Relaxed surfaces of Zn2MnTa2O8 (C2/c)

Miller indices refer to the conventional cell with roughly a = 19.3 Å, b = 5.9 Å, c = 5.2 Å, beta = 90.3°. A slab's termination, or an adsorbate's site, needn't be the most stable one. Unless it was free, the lattice is the bulk crystal's, which may come from another functional.

A (001) slab (4 Mn, 32 O, 8 Ta and 8 Zn atoms), relaxed in r2SCAN+rVV10:
52
Lattice="5.8977 0 0 -2.9489 9.5952 0 0 0 24.6986" pbc="T T F"
O 2.385 2.96 7.514
O -0.349 8.545 7.553
O 2.522 8.203 7.698
O -0.945 3.956 7.901
Zn 0.948 3.952 8.311
Zn 3.843 5.535 8.332
Mn -1.986 9.546 8.341
Ta 0.959 7.636 8.427
Ta 3.825 2.52 8.63
O 1.965 5.736 8.688
O 5.145 1.191 8.854
O -0.598 6.361 9.268
O 2.358 1.354 9.578
O 0.761 8.336 10.19
O -2.185 8.568 10.231
O 3.643 3.509 10.26
O 0.917 3.723 10.407
Zn 2.015 5.425 10.73
Ta -0.962 7.416 10.933
Mn 5.045 0.157 10.971
Ta 1.992 2.249 11.215
Zn -0.741 4.325 11.246
O 3.762 5.929 11.535
O 0.662 1.232 11.942
O 0.577 6.125 11.886
O 3.606 1.365 12.047
O -0.656 8.275 12.654
O 2.371 3.513 12.815
O 2.288 8.406 12.758
O -0.813 3.709 13.167
Zn 3.69 5.314 13.455
Ta 0.957 7.39 13.486
Mn -2.096 9.482 13.728
Ta 3.91 2.222 13.769
Zn 0.933 4.215 13.971
O 2.032 5.916 14.294
O -0.694 6.13 14.441
O 5.133 1.07 14.469
O 2.187 1.302 14.51
O 0.591 8.284 15.123
O 3.547 3.276 15.435
O -2.195 8.448 15.847
O 0.984 3.902 16.012
Ta -0.875 7.119 16.071
Ta 1.989 2.001 16.273
Mn 4.935 0.091 16.359
Zn -0.894 4.102 16.369
Zn 2.002 5.686 16.39
O 3.894 5.682 16.8
O 0.424 1.436 17.002
O 3.295 1.089 17.147
O 0.565 6.678 17.187

A (001) slab (6 Mn, 48 O, 12 Ta and 12 Zn atoms), relaxed in r2SCAN+rVV10 with the first 34 atoms held:
78
Lattice="5.8977 0 0 -2.9489 9.5952 0 0 0 29.9203" pbc="T T F"
O 3.808 5.897 11.654
O 0.73 1.18 11.873
O 3.602 1.375 11.986
O 0.6 6.147 12.027
O 2.349 3.489 12.672
O -0.654 8.261 12.713
O 2.219 8.456 12.825
O -0.859 3.739 13.045
Zn 3.85 5.394 13.585
Ta 0.94 7.383 13.587
Mn 0.895 0.025 13.655
Ta 3.889 2.263 13.722
Zn 0.901 4.252 13.725
O 2.09 5.907 14.264
O 5.168 1.19 14.484
O 2.295 1.385 14.597
O -0.6 6.157 14.638
O 3.549 3.499 15.283
O 0.654 8.271 15.324
O -2.219 8.466 15.436
O 0.859 3.75 15.656
Zn 2.048 5.404 16.195
Ta -0.94 7.393 16.198
Mn 5.003 0.036 16.266
Ta 2.009 2.274 16.333
Zn -0.901 4.262 16.336
O 3.808 5.917 16.875
O 0.73 1.2 17.095
O 3.602 1.395 17.208
O 0.6 6.167 17.249
O 2.349 3.51 17.893
O -0.654 8.282 17.934
O 2.219 8.476 18.047
O -0.859 3.76 18.267
O 2.42 2.99 7.438
O -0.45 8.283 7.594
O 2.433 8.25 7.706
O -0.903 3.96 7.854
Zn 0.989 3.944 8.292
Zn 3.884 5.51 8.376
Mn -1.989 9.484 8.359
Ta 3.857 2.515 8.546
Ta 0.961 7.548 8.48
O 2.007 5.73 8.746
O 5.184 1.203 8.824
O -0.569 6.223 9.434
O 2.382 1.327 9.467
O 3.618 3.513 10.162
O 0.735 8.308 10.22
O -2.204 8.492 10.253
O 0.91 3.722 10.366
Zn 2.038 5.377 10.856
Mn 5.036 0.114 10.993
Ta -0.957 7.39 11.003
Ta 2.014 2.232 11.113
Zn -0.781 4.316 11.143
Zn 3.73 5.341 18.777
Ta 0.935 7.424 18.807
Ta 3.906 2.266 18.918
Mn -2.087 9.542 18.927
Zn 0.911 4.279 19.065
O 2.039 5.934 19.554
O 5.153 1.164 19.667
O 2.213 1.349 19.7
O -0.67 6.143 19.759
O 3.518 3.432 20.487
O 0.566 8.329 20.453
O -2.235 8.453 21.097
O 0.942 3.926 21.174
Ta 1.988 2.107 21.44
Ta -0.908 7.142 21.375
Zn -0.935 4.146 21.544
Mn 4.937 0.172 21.561
Zn 1.96 5.712 21.628
O 3.852 5.696 22.066
O 0.514 1.407 22.214
O 3.398 1.371 22.327
O 0.529 6.666 22.483
